Relaxed structures from a DFT study of interstitial H in amorphous In-Ga-Zn oxide (In:Ga:Zn = 10:1:1)

They can include metastable forms and reference structures, such as a clean host or a free molecule. Learned potentials proposed many of the starting structures, and made any amorphous part.

A periodic cell (Ga6HIn60O105Zn6, charge +1), relaxed in r2SCAN:
178
Lattice="13.2396 0 0 0 13.2396 0 0 0 13.2396" pbc="T T T"
O 9.582 10.38 0.015
In 11.723 10.664 0.065
O 4.862 7.899 0.411
In 6.071 9.8 0.431
Zn 9.013 12.227 0.361
O 0.876 3.418 0.507
In 8.424 3.543 0.539
O 9.38 1.69 0.602
In 0.771 7.935 0.568
In 2.109 11.44 0.675
O 6.962 11.807 0.7
O 11.378 12.591 0.724
O 5.934 1.158 0.936
O 8.053 5.768 0.85
O 3.372 2.815 1.089
In 6.08 6.217 1.061
O 2.449 6.678 1.106
O 1.541 0.363 1.199
In 11.178 5.353 1.335
In 9.331 8.505 1.266
O 6.465 3.807 1.467
O 7.299 8.45 1.511
O 2.26 9.435 1.482
O 3.856 12.352 1.464
O 0.206 11.057 1.575
In 3.247 4.836 1.739
O 12.016 1.735 1.797
In 12.929 13.05 2.144
In 7.042 0.046 2.35
O 9.663 3.972 2.269
O 5.084 10.027 2.342
In 0.205 3.209 2.426
In 3.754 8.155 2.375
O 10.665 9.679 2.376
O 9.08 12.721 2.413
In 3.077 1.273 2.461
O 10.226 6.886 2.456
In 9.921 1.758 2.614
O 0.027 7.82 2.559
O 4.79 6.011 2.74
Ga 6.42 3.045 3.15
O 12.286 4.784 3.06
Ga 4.327 11.592 3.118
In 0.999 9.751 3.2
O 7.787 1.803 3.337
O 1.85 4.729 3.274
Zn 6.592 8.919 3.289
In 8.764 5.523 3.366
In 9.607 11.022 3.471
O 4.793 2.335 3.577
O 1.417 2.061 3.665
In 11.507 8.223 3.691
In 0.897 6.476 4.019
O 7.643 7.129 4.024
O 2.831 10.733 3.987
O 5.89 12.42 3.958
O 3.405 13.2 3.974
O 2.277 8.064 4.107
O 4.989 8.231 4.246
O 7.904 10.027 4.215
O 0.199 12.77 4.153
O 6.977 4.418 4.332
O 10.835 1.549 4.426
O 12.768 9.794 4.611
In 5.681 6.254 4.705
O 12.255 6.723 5.039
In 1.927 3.604 5.103
In 4.829 1.036 5.188
In 12.815 1.22 5.224
In 11.657 4.699 5.22
O 9.599 4.841 5.228
O 10.45 11.773 5.159
In 2.022 12.297 5.289
O 10.324 8.781 5.359
In 3.503 9.255 5.425
O 13.077 3.251 5.605
In 6.927 11.256 5.562
In 9.777 0.388 5.767
In 8.399 8.113 5.763
O 1.433 5.516 5.926
In 8.037 3.645 6.04
O 4.409 5.128 6.018
O 3.207 2.451 6.227
In 11.508 10.357 6.23
O 7.842 12.978 6.156
O 5.162 10.42 6.313
O 6.22 2.264 6.462
O 6.548 7.172 6.46
O 3.857 13.113 6.589
O 0.966 0.3 6.687
O 2.45 10.718 6.716
Zn 11.575 7.439 6.797
O 9.111 2.092 6.924
O 11.574 0.596 6.961
In 2.97 6.241 7.052
O 7.702 9.76 7.051
O 3.783 8.074 7.165
In 4.736 3.497 7.316
O 11.596 5.457 7.414
O 12.655 8.996 7.436
O 9.602 7.444 7.548
In 5.758 8.827 7.644
In 7.383 0.956 7.83
In 2.563 1.036 7.911
O 7.824 4.678 7.906
Zn 1.203 9.871 7.863
In 4.227 11.536 7.92
Zn 6.547 6.109 8.06
H 7.102 11.69 8.131
Ga 12.921 13.149 8.131
O 10.574 10.753 8.215
O 6.397 12.285 8.436
In 10.642 1.929 8.52
In 9.698 5.52 8.457
In 13.173 4.768 8.553
O 12.686 2.788 8.746
In 9.001 9.241 8.656
O 0.139 11.398 8.728
O 1.92 5.573 8.812
O 3.575 2.599 8.902
O 5.108 4.957 8.871
O 7.054 7.838 9.033
O 8.972 0.608 9.238
O 4.986 10.061 9.343
O 3.625 12.954 9.304
O 1.003 0.649 9.353
O 6.511 2.014 9.44
O 2.092 9.22 9.431
O 9.92 3.605 9.501
In 12.09 9.694 9.455
O 11.705 0.375 9.597
O 12.899 7.807 10.015
In 10.172 12.17 10.014
O 8.436 10.847 10.069
In 6.529 3.985 10.23
In 3.132 4.216 10.225
In 1.662 7.356 10.243
In 4.656 1.202 10.32
O 10.307 8.812 10.266
Ga 13.185 1.92 10.378
O 10.066 5.995 10.489
In 6.405 11.122 10.545
O 12.532 5.105 10.553
In 0.536 12.211 10.74
In 6.102 7.697 10.841
O 4.112 7.599 10.917
O 1.464 3.014 11.033
Ga 10.884 4.209 10.981
In 3.303 9.773 11.044
In 8.004 1.138 11.081
O 11.906 11.167 11.108
O 4.762 3.277 11.221
O 6.908 5.809 11.208
O 6.271 13.143 11.236
O 11.77 2.645 11.527
O 2.28 5.666 11.525
In 11.54 7.361 11.508
Zn 9.054 9.519 11.616
O 7.064 9.255 11.793
O 0.149 0.685 11.939
O 7.488 2.993 11.92
O 1.981 11.269 11.863
O 9.543 13.164 11.868
In 8.724 6.062 12.102
O 4.844 10.814 12.144
O 3.744 0.949 12.219
In 0.512 4.65 12.179
O 2.09 8.249 12.166
Ga 3.469 6.881 12.643
O 10.147 4.551 12.75
O 9.756 7.71 12.667
In 1.854 1.723 12.803
In 11.248 1.132 12.871
O 12.395 8.814 12.87
In 5.157 12.794 13.068
In 5.182 2.916 13.236
O 4.508 5.232 13.238
O 12.602 6.133 13.194

A periodic cell (Ga6HIn60O105Zn6, charge +1), relaxed in HSE06:
178
Lattice="13.2396 0 0 0 13.2396 0 0 0 13.2396" pbc="T T T"
In 5.163 2.898 0.022
O 4.508 5.245 0.014
O 9.604 10.372 0.016
In 11.727 10.681 0.039
Zn 8.978 12.197 0.349
In 6.064 9.792 0.434
O 0.851 3.391 0.483
In 8.415 3.546 0.532
O 4.865 7.896 0.459
O 9.393 1.711 0.615
In 0.774 7.938 0.582
In 2.099 11.432 0.669
O 6.934 11.799 0.685
O 11.421 12.598 0.702
O 8.018 5.758 0.793
O 5.907 1.134 0.926
O 3.365 2.837 1.106
In 6.072 6.209 1.077
O 2.457 6.682 1.116
O 1.55 0.371 1.193
In 11.169 5.346 1.327
In 9.335 8.496 1.264
O 3.84 12.326 1.448
O 6.467 3.78 1.463
O 7.316 8.476 1.52
O 2.249 9.438 1.487
O 0.217 11.072 1.588
O 12.016 1.727 1.813
In 3.267 4.854 1.764
In 12.945 13.061 2.137
In 7.028 0.042 2.337
O 9.631 3.984 2.26
O 5.081 10.029 2.342
In 0.207 3.204 2.404
O 10.227 6.873 2.447
In 3.755 8.182 2.377
O 10.62 9.655 2.414
O 9.052 12.689 2.383
In 3.071 1.284 2.457
In 9.918 1.779 2.618
O 0.039 7.824 2.567
O 4.819 5.981 2.762
O 12.26 4.743 3.029
Ga 4.326 11.598 3.108
Ga 6.441 3.046 3.158
In 0.998 9.762 3.203
O 7.792 1.786 3.307
O 1.842 4.751 3.264
Zn 6.598 8.926 3.292
In 8.793 5.518 3.401
In 9.584 11.028 3.468
O 1.442 2.093 3.633
O 4.815 2.332 3.576
In 11.513 8.216 3.684
O 5.894 12.41 3.941
In 0.934 6.502 4.021
O 2.831 10.748 3.993
O 3.413 13.213 3.96
O 7.666 7.111 4.05
O 2.287 8.094 4.101
O 0.221 12.806 4.145
O 4.988 8.224 4.233
O 7.905 10.027 4.24
O 7.008 4.402 4.35
O 10.814 1.483 4.416
O 12.756 9.793 4.596
In 5.7 6.262 4.718
O 12.288 6.713 5.017
In 1.915 3.606 5.083
In 4.802 1.068 5.192
In 12.79 1.21 5.232
In 11.692 4.709 5.199
O 9.645 4.797 5.212
O 10.426 11.741 5.168
In 2.033 12.316 5.287
O 10.345 8.721 5.38
In 3.514 9.271 5.418
O 13.075 3.237 5.568
In 6.925 11.264 5.562
In 9.777 0.36 5.787
In 8.398 8.124 5.782
O 1.477 5.519 5.896
In 8.071 3.645 6.049
O 4.451 5.155 6.062
O 3.202 2.483 6.227
In 11.495 10.33 6.219
O 7.847 12.968 6.173
O 5.168 10.432 6.312
O 6.21 2.259 6.478
O 6.548 7.197 6.462
O 3.837 13.132 6.573
O 0.963 0.303 6.686
O 2.457 10.73 6.713
Zn 11.579 7.442 6.783
O 9.109 2.074 6.928
O 11.573 0.593 6.96
In 2.977 6.242 7.054
O 3.783 8.074 7.138
O 7.701 9.764 7.057
In 4.742 3.501 7.323
O 11.625 5.475 7.418
O 12.653 9.011 7.439
O 9.594 7.456 7.572
In 5.749 8.838 7.64
In 7.378 0.964 7.834
In 2.552 1.05 7.907
O 7.884 4.717 7.853
Zn 1.222 9.884 7.884
In 4.233 11.561 7.903
Zn 6.574 6.106 8.054
H 7.086 11.708 8.124
Ga 12.92 13.146 8.133
O 10.567 10.751 8.215
O 6.389 12.307 8.425
In 10.637 1.926 8.529
In 9.73 5.539 8.466
In 13.164 4.758 8.578
O 12.687 2.783 8.746
In 8.997 9.257 8.657
O 0.139 11.397 8.745
O 1.91 5.574 8.803
O 3.568 2.608 8.899
O 5.146 4.932 8.879
O 7.022 7.855 9.026
O 0.994 0.648 9.347
O 8.959 0.621 9.25
O 4.979 10.091 9.321
O 3.627 12.985 9.271
O 2.113 9.18 9.436
In 12.07 9.699 9.444
O 6.497 2.013 9.453
O 9.965 3.629 9.478
O 11.685 0.36 9.578
In 10.156 12.177 10.018
O 12.888 7.832 10.052
O 8.421 10.855 10.07
In 3.111 4.196 10.228
In 4.645 1.199 10.322
In 6.49 3.969 10.275
In 1.635 7.35 10.259
O 10.295 8.827 10.268
Ga 13.183 1.92 10.381
O 10.104 5.997 10.5
In 6.39 11.111 10.542
O 12.559 5.077 10.569
In 0.529 12.211 10.74
In 6.118 7.684 10.838
O 1.458 3.015 11.038
Ga 10.902 4.204 10.985
O 4.141 7.63 10.972
In 7.976 1.12 11.079
O 6.953 5.81 11.147
In 3.295 9.756 11.052
O 11.901 11.169 11.098
O 6.25 13.127 11.23
O 4.736 3.268 11.25
O 11.738 2.607 11.511
O 2.292 5.667 11.51
In 11.531 7.394 11.534
Zn 9.039 9.524 11.621
O 7.05 9.251 11.793
O 0.159 0.682 11.921
O 7.493 2.974 11.917
O 1.963 11.254 11.861
O 9.516 13.163 11.873
In 8.74 6.051 12.085
O 4.834 10.797 12.137
O 3.728 0.941 12.213
In 0.535 4.668 12.194
O 2.079 8.229 12.173
O 10.149 4.547 12.749
Ga 3.476 6.886 12.661
O 9.744 7.704 12.669
In 1.842 1.712 12.793
In 11.224 1.133 12.879
O 12.39 8.821 12.91
In 5.135 12.778 13.06
O 12.6 6.132 13.195

A periodic cell (Ga6HIn60O105Zn6, charge -1), relaxed in r2SCAN:
178
Lattice="13.2396 0 0 0 13.2396 0 0 0 13.2396" pbc="T T T"
O 9.769 10.294 0
O 5.067 7.784 0.29
Zn 9.099 12.125 0.336
In 6.266 9.699 0.445
O 1.043 3.44 0.549
In 8.44 3.531 0.52
In 0.819 7.911 0.549
O 7.046 11.745 0.487
O 9.403 1.668 0.582
In 2.106 11.359 0.601
O 11.449 12.58 0.653
O 5.972 1.035 0.752
O 8.006 5.902 1.005
In 5.981 5.952 1.017
O 3.474 2.748 1.083
O 2.506 6.695 1.068
O 1.611 0.328 1.194
O 3.912 12.126 1.224
In 11.108 5.549 1.279
In 9.46 8.504 1.309
O 6.437 3.756 1.402
O 2.252 9.378 1.464
O 0.228 11.034 1.527
In 3.119 4.764 1.638
O 12.012 1.725 1.81
O 7.671 9.186 1.901
In 12.966 13.046 2.091
O 5.052 9.862 2.236
In 7.079 13.232 2.165
O 9.619 3.985 2.266
O 9.084 12.628 2.33
In 0.128 3.252 2.395
In 3.771 8.081 2.358
In 3.076 1.34 2.531
O 13.22 7.839 2.531
O 10.692 9.725 2.486
In 9.891 1.758 2.612
O 4.711 5.956 2.711
O 10.2 6.912 2.658
Ga 4.332 11.498 2.933
O 12.224 4.847 2.997
Ga 6.408 3.033 3.132
O 7.758 1.775 3.172
O 1.783 4.745 3.227
In 1.003 9.728 3.192
In 8.699 5.543 3.364
Zn 6.555 9.11 3.491
In 9.37 10.927 3.485
O 1.392 2.086 3.605
O 4.853 2.23 3.646
O 5.907 12.277 3.592
In 11.497 8.27 3.773
O 3.483 13.11 3.822
O 2.841 10.703 3.914
In 0.839 6.492 3.981
O 7.59 7.152 4.086
O 2.271 8.034 4.087
O 0.222 12.779 4.09
O 4.967 8.21 4.248
O 6.951 4.417 4.291
O 10.678 1.404 4.45
O 7.836 10.079 4.637
In 5.66 6.252 4.692
O 12.835 9.757 4.678
In 5.279 0.663 4.984
O 10.492 11.725 5.036
In 1.764 3.618 5.065
O 12.227 6.729 5.065
In 12.68 1.145 5.19
In 11.57 4.738 5.181
In 2.071 12.366 5.189
O 9.515 4.845 5.264
O 12.913 3.206 5.436
In 3.512 9.276 5.392
O 10.323 8.727 5.499
O 7.222 0.097 5.73
In 9.641 0.24 5.833
In 8.347 8.111 5.839
O 1.311 5.529 5.884
O 4.342 5.169 5.961
In 7.968 3.668 6.111
In 11.484 10.372 6.236
In 7.158 11.313 6.243
O 5.209 10.368 6.301
O 3.856 0.017 6.418
O 2.891 2.674 6.416
O 6.221 2.438 6.501
O 6.487 7.137 6.528
O 0.928 0.289 6.617
O 2.448 10.776 6.634
Zn 11.535 7.445 6.832
O 9.061 2.058 6.939
O 11.541 0.567 6.958
In 2.873 6.238 6.974
H 8.924 12.292 7.08
In 4.632 3.512 7.238
O 3.662 8.081 7.15
O 7.687 9.59 7.308
O 11.546 5.451 7.442
O 12.638 9.022 7.446
O 9.565 7.396 7.647
In 5.646 8.764 7.711
In 4.226 11.642 7.739
In 7.315 0.933 7.785
In 2.52 1.099 7.819
Zn 1.218 9.913 7.797
O 7.786 4.685 8.031
Zn 6.477 6.109 8.149
Ga 12.912 13.163 8.096
O 6.357 12.278 8.163
O 10.556 10.664 8.349
In 10.593 1.914 8.506
In 9.673 5.492 8.543
In 13.121 4.811 8.607
O 0.143 11.418 8.679
O 12.637 2.823 8.765
O 1.876 5.587 8.777
In 9.013 9.097 8.823
O 3.584 2.58 8.908
O 5.036 4.934 8.873
O 6.931 7.809 9.181
O 4.854 10.122 9.218
O 3.569 12.972 9.191
O 8.931 0.565 9.251
O 0.988 0.682 9.292
O 6.54 2 9.433
O 2.009 9.26 9.429
In 12.142 9.659 9.497
O 11.689 0.401 9.59
O 9.886 3.569 9.569
O 12.894 7.712 9.924
In 10.181 12.153 9.967
In 6.379 11.305 10.088
In 4.632 1.213 10.227
In 6.572 3.957 10.189
In 3.176 4.239 10.18
In 1.676 7.369 10.207
O 8.367 10.73 10.197
Ga 13.18 1.914 10.366
O 10.352 8.767 10.447
O 12.454 5.111 10.618
O 9.989 6.017 10.569
In 0.666 12.209 10.659
O 4.147 7.55 10.821
In 3.416 9.739 10.93
O 1.477 3.003 11.019
In 7.998 1.101 11.083
Ga 10.81 4.196 11.057
In 6.128 7.591 11.061
O 12.013 11.185 11.065
O 6.232 13.138 11.09
O 4.777 3.265 11.178
O 6.924 5.667 11.335
O 2.259 5.669 11.467
In 11.641 7.263 11.518
O 11.812 2.663 11.585
Zn 9.047 9.591 11.656
O 2.151 11.287 11.773
O 9.561 13.101 11.843
O 0.217 0.659 11.895
O 5.201 10.544 11.926
O 7.44 2.905 11.958
O 3.778 0.896 12.145
O 2.178 8.259 12.129
In 0.534 4.586 12.168
In 8.692 6.289 12.226
O 7.62 8.383 12.26
Ga 3.486 6.857 12.577
O 12.576 8.836 12.705
In 11.236 1.111 12.845
In 1.915 1.676 12.792
O 10.066 4.534 12.771
In 5.206 12.636 12.903
In 5.223 2.773 13.137
O 4.388 5.161 13.155
O 12.767 6.09 13.231
O 10.279 7.238 13.158
In 11.858 10.659 13.215

A periodic cell (Ga6HIn60O105Zn6, charge -1), relaxed in HSE06:
178
Lattice="13.2396 0 0 0 13.2396 0 0 0 13.2396" pbc="T T T"
O 9.749 10.271 0.009
Zn 9.049 12.088 0.329
O 4.995 7.804 0.392
In 6.202 9.675 0.425
O 0.982 3.38 0.508
In 8.424 3.564 0.516
O 7.013 11.703 0.512
O 9.392 1.702 0.613
In 0.819 7.907 0.56
In 2.084 11.35 0.581
O 11.479 12.59 0.635
O 5.966 1.018 0.741
O 7.989 5.814 0.882
O 3.465 2.791 1.103
In 6.001 6.004 1.055
O 2.5 6.686 1.086
O 1.617 0.345 1.194
O 3.883 12.102 1.192
In 11.094 5.548 1.262
In 9.417 8.494 1.324
O 6.423 3.745 1.427
O 2.237 9.383 1.459
O 0.227 11.052 1.534
In 3.19 4.801 1.694
O 11.999 1.721 1.834
O 7.517 8.87 1.796
In 12.983 13.066 2.08
In 7.076 13.236 2.165
O 9.586 3.993 2.275
In 3.779 8.116 2.349
O 5.044 9.904 2.253
O 9.063 12.598 2.314
In 0.13 3.253 2.369
In 3.061 1.373 2.534
O 13.228 7.838 2.539
O 10.62 9.695 2.518
In 9.883 1.807 2.631
O 10.193 6.892 2.647
O 4.749 5.948 2.743
Ga 4.305 11.527 2.916
O 12.198 4.812 2.965
O 7.757 1.76 3.174
Ga 6.422 3.033 3.153
O 1.781 4.761 3.215
In 1.002 9.735 3.184
In 8.744 5.514 3.436
Zn 6.556 9.146 3.462
In 9.443 10.99 3.538
O 1.398 2.125 3.591
O 5.877 12.312 3.57
O 4.863 2.23 3.662
In 11.497 8.248 3.759
O 3.455 13.125 3.798
O 2.823 10.721 3.917
In 0.878 6.516 3.976
O 7.637 7.111 4.132
O 2.286 8.062 4.065
O 0.229 12.819 4.082
O 4.981 8.216 4.233
O 6.978 4.402 4.323
O 10.668 1.371 4.449
O 12.816 9.751 4.645
O 7.856 10.114 4.58
In 5.684 6.269 4.71
In 5.267 0.654 4.971
O 12.251 6.716 5.045
In 1.758 3.63 5.057
O 10.534 11.734 5.099
In 12.672 1.15 5.196
In 11.609 4.738 5.163
In 2.069 12.376 5.186
O 9.569 4.78 5.274
O 12.924 3.203 5.435
In 3.523 9.29 5.371
O 10.338 8.709 5.492
O 7.185 0.095 5.741
O 1.361 5.552 5.849
In 8.363 8.115 5.844
In 9.669 0.253 5.88
O 4.382 5.194 6
In 7.988 3.657 6.137
In 11.503 10.333 6.235
In 7.153 11.319 6.211
O 5.214 10.386 6.286
O 3.842 0.028 6.396
O 2.87 2.717 6.44
O 6.236 2.453 6.542
O 6.49 7.168 6.521
O 0.931 0.286 6.617
O 2.46 10.782 6.63
Zn 11.557 7.432 6.828
O 11.557 0.6 6.968
O 9.059 2.044 6.969
In 2.888 6.24 6.983
O 3.676 8.082 7.107
H 8.911 12.323 7.085
In 4.635 3.513 7.239
O 7.711 9.612 7.264
O 11.583 5.47 7.461
O 12.645 9.025 7.457
O 9.574 7.412 7.654
In 5.645 8.786 7.677
In 4.238 11.663 7.721
In 7.306 0.928 7.792
In 2.517 1.112 7.813
Zn 1.248 9.923 7.828
O 7.841 4.719 7.988
Zn 6.501 6.098 8.12
Ga 12.917 13.163 8.1
O 6.362 12.276 8.161
O 10.552 10.67 8.354
In 10.593 1.912 8.54
In 13.122 4.784 8.635
In 9.704 5.513 8.554
O 0.146 11.411 8.695
O 12.642 2.809 8.777
O 1.865 5.59 8.77
In 9.013 9.124 8.803
O 3.591 2.58 8.913
O 5.058 4.917 8.878
O 6.927 7.841 9.115
O 4.857 10.135 9.198
O 3.586 12.998 9.156
O 8.921 0.575 9.278
O 0.986 0.677 9.286
O 2.06 9.198 9.417
O 6.526 1.983 9.452
In 12.116 9.665 9.493
O 11.676 0.369 9.575
O 9.931 3.598 9.555
O 12.889 7.75 9.981
In 10.162 12.159 9.978
In 6.368 11.306 10.077
In 4.617 1.209 10.241
In 6.537 3.925 10.207
In 3.171 4.218 10.18
In 1.653 7.353 10.23
O 8.351 10.73 10.192
Ga 13.188 1.911 10.378
O 10.333 8.773 10.437
O 12.495 5.081 10.636
O 10.046 6.022 10.577
In 0.639 12.208 10.662
O 4.18 7.585 10.891
In 3.416 9.723 10.928
O 1.477 3.01 11.019
In 6.154 7.556 10.967
In 7.968 1.09 11.095
Ga 10.841 4.19 11.066
O 11.993 11.177 11.065
O 6.215 13.121 11.097
O 4.76 3.259 11.212
O 6.997 5.67 11.186
O 2.293 5.663 11.457
O 11.768 2.601 11.559
In 11.632 7.298 11.553
Zn 9.021 9.572 11.653
O 2.115 11.253 11.758
O 0.24 0.65 11.877
O 5.175 10.549 11.919
O 9.522 13.096 11.861
O 7.437 2.896 11.964
O 3.764 0.889 12.147
O 2.161 8.232 12.133
In 0.575 4.613 12.184
In 8.703 6.288 12.181
O 7.585 8.351 12.198
Ga 3.498 6.867 12.609
In 1.905 1.665 12.78
O 10.095 4.528 12.775
O 12.558 8.847 12.763
In 11.185 1.122 12.874
In 5.195 12.627 12.907
In 5.218 2.776 13.172
O 4.429 5.197 13.184
O 12.764 6.101 13.225
O 10.25 7.25 13.162
In 11.837 10.672 13.207

A periodic cell (Ga6HIn60O105Zn6, charge +1), relaxed in r2SCAN:
178
Lattice="13.2396 0 0 0 13.2396 0 0 0 13.2396" pbc="T T T"
O 12.788 6.113 0.011
O 9.746 10.244 0.047
In 8.435 3.571 0.446
O 4.986 7.854 0.429
In 6.238 9.708 0.415
O 9.339 1.64 0.482
O 0.837 3.309 0.465
Zn 9.168 12.089 0.464
In 0.836 7.913 0.564
In 2.119 11.409 0.627
O 7.064 11.763 0.599
O 11.384 12.529 0.705
O 5.967 1.063 0.847
O 8.048 5.837 0.937
O 3.362 2.785 0.998
In 6.043 6.049 1.035
O 1.535 0.307 1.146
O 2.526 6.698 1.112
In 11.13 5.532 1.25
O 6.457 3.759 1.349
In 9.471 8.482 1.349
O 3.893 12.288 1.358
O 2.287 9.432 1.461
O 0.224 11.028 1.536
O 11.982 1.689 1.742
In 3.239 4.795 1.696
O 7.517 8.757 1.719
In 12.924 13.016 2.122
O 9.642 3.946 2.191
In 3.8 8.158 2.337
O 5.118 10.005 2.298
In 7.072 13.229 2.273
In 3.036 1.271 2.388
In 0.127 3.229 2.373
In 9.898 1.78 2.537
O 10.711 9.69 2.522
O 9.092 12.623 2.461
O 0.043 7.822 2.552
O 4.792 5.903 2.745
O 10.248 6.885 2.665
O 12.209 4.795 2.997
Ga 4.33 11.568 3.041
Ga 6.423 3.027 3.064
O 7.781 1.771 3.221
O 1.793 4.689 3.179
In 1.016 9.744 3.185
In 8.761 5.476 3.331
O 4.762 2.368 3.449
Zn 6.589 8.966 3.377
O 1.366 2.042 3.597
In 9.564 10.953 3.608
In 11.579 8.211 3.777
O 5.895 12.382 3.863
O 3.414 13.202 3.882
In 0.965 6.469 3.996
O 7.646 7.074 4.041
O 2.856 10.73 3.954
O 2.298 8.078 4.053
O 0.188 12.757 4.12
O 4.98 8.186 4.209
O 6.995 4.375 4.252
O 10.821 1.551 4.357
O 7.899 9.953 4.499
In 5.732 6.243 4.674
O 12.854 9.774 4.684
In 1.916 3.565 5.03
In 4.761 1.137 5.114
O 12.365 6.69 5.095
In 12.801 1.234 5.167
In 11.636 4.706 5.159
O 9.583 4.794 5.217
O 10.483 11.755 5.242
In 2.023 12.298 5.23
In 3.489 9.217 5.409
O 13.077 3.276 5.548
O 10.385 8.747 5.457
In 6.806 11.373 5.563
In 9.791 0.415 5.731
In 8.454 8.075 5.728
O 1.692 5.502 5.81
In 8.01 3.591 6.006
O 7.875 13.004 6.067
O 3.284 2.528 6.175
O 6.249 2.212 6.294
O 4.808 5.194 6.29
O 5.143 10.375 6.27
In 11.552 10.357 6.293
O 6.59 7.384 6.445
O 3.783 13.156 6.484
O 0.944 0.323 6.622
O 2.445 10.716 6.668
Zn 11.609 7.418 6.845
O 11.567 0.658 6.916
O 9.081 2.06 6.964
In 3.103 6.126 7.128
O 3.755 8.041 7.17
O 7.652 10.021 7.382
In 4.882 3.365 7.455
O 11.533 5.483 7.451
O 12.648 8.993 7.483
O 9.546 7.458 7.583
In 5.679 8.85 7.711
In 7.33 0.861 7.826
In 2.503 1.083 7.838
O 7.736 4.712 7.829
Zn 1.216 9.889 7.84
H 7.496 10.898 7.814
In 4.218 11.619 7.82
Zn 6.358 6.064 7.858
Ga 12.875 13.174 8.079
O 6.313 12.276 8.244
O 10.521 10.662 8.344
In 9.6 5.527 8.485
In 10.565 1.947 8.552
In 13.088 4.835 8.648
O 0.114 11.421 8.643
O 12.601 2.844 8.765
O 1.86 5.602 8.807
In 8.991 9.085 8.831
O 3.419 2.644 8.868
O 6.191 2.206 9.036
O 5.009 5.008 8.968
O 7.026 7.844 9.041
O 3.535 12.989 9.242
O 0.939 0.684 9.29
O 4.88 10.123 9.28
O 8.847 0.614 9.364
O 11.622 0.361 9.522
O 9.809 3.632 9.518
O 2.026 9.274 9.467
In 12.123 9.655 9.517
O 12.89 7.707 9.93
In 10.162 12.127 9.972
In 4.587 1.246 10.239
In 6.557 3.94 10.201
In 3.143 4.265 10.205
In 1.668 7.387 10.24
O 8.333 10.746 10.202
In 6.351 11.387 10.186
Ga 13.147 1.937 10.354
O 9.98 6.059 10.511
O 10.335 8.795 10.461
In 0.663 12.202 10.643
O 12.435 5.105 10.655
In 6.167 7.524 10.862
O 4.184 7.612 10.897
O 1.438 3.02 11.005
Ga 10.774 4.202 11.012
In 3.413 9.757 10.985
O 6.257 0.036 11.136
O 12.027 11.178 11.066
O 4.746 3.244 11.179
O 6.971 5.651 11.271
In 8.135 1.023 11.359
O 11.667 2.579 11.461
O 2.278 5.692 11.505
In 11.638 7.265 11.522
Zn 9.014 9.607 11.674
O 2.148 11.314 11.797
O 0.157 0.652 11.871
O 7.423 2.873 11.883
O 9.64 12.962 11.895
O 5.171 10.671 11.991
O 7.552 8.378 12.143
O 3.763 0.895 12.177
In 0.548 4.622 12.186
In 8.704 6.341 12.182
O 2.187 8.268 12.156
Ga 3.514 6.886 12.625
In 1.861 1.676 12.743
O 10.078 4.55 12.724
O 12.591 8.831 12.707
In 11.296 1.081 12.854
In 5.21 12.692 12.974
In 5.183 2.786 13.158
O 4.461 5.213 13.172
O 10.286 7.243 13.159
In 11.857 10.64 13.207
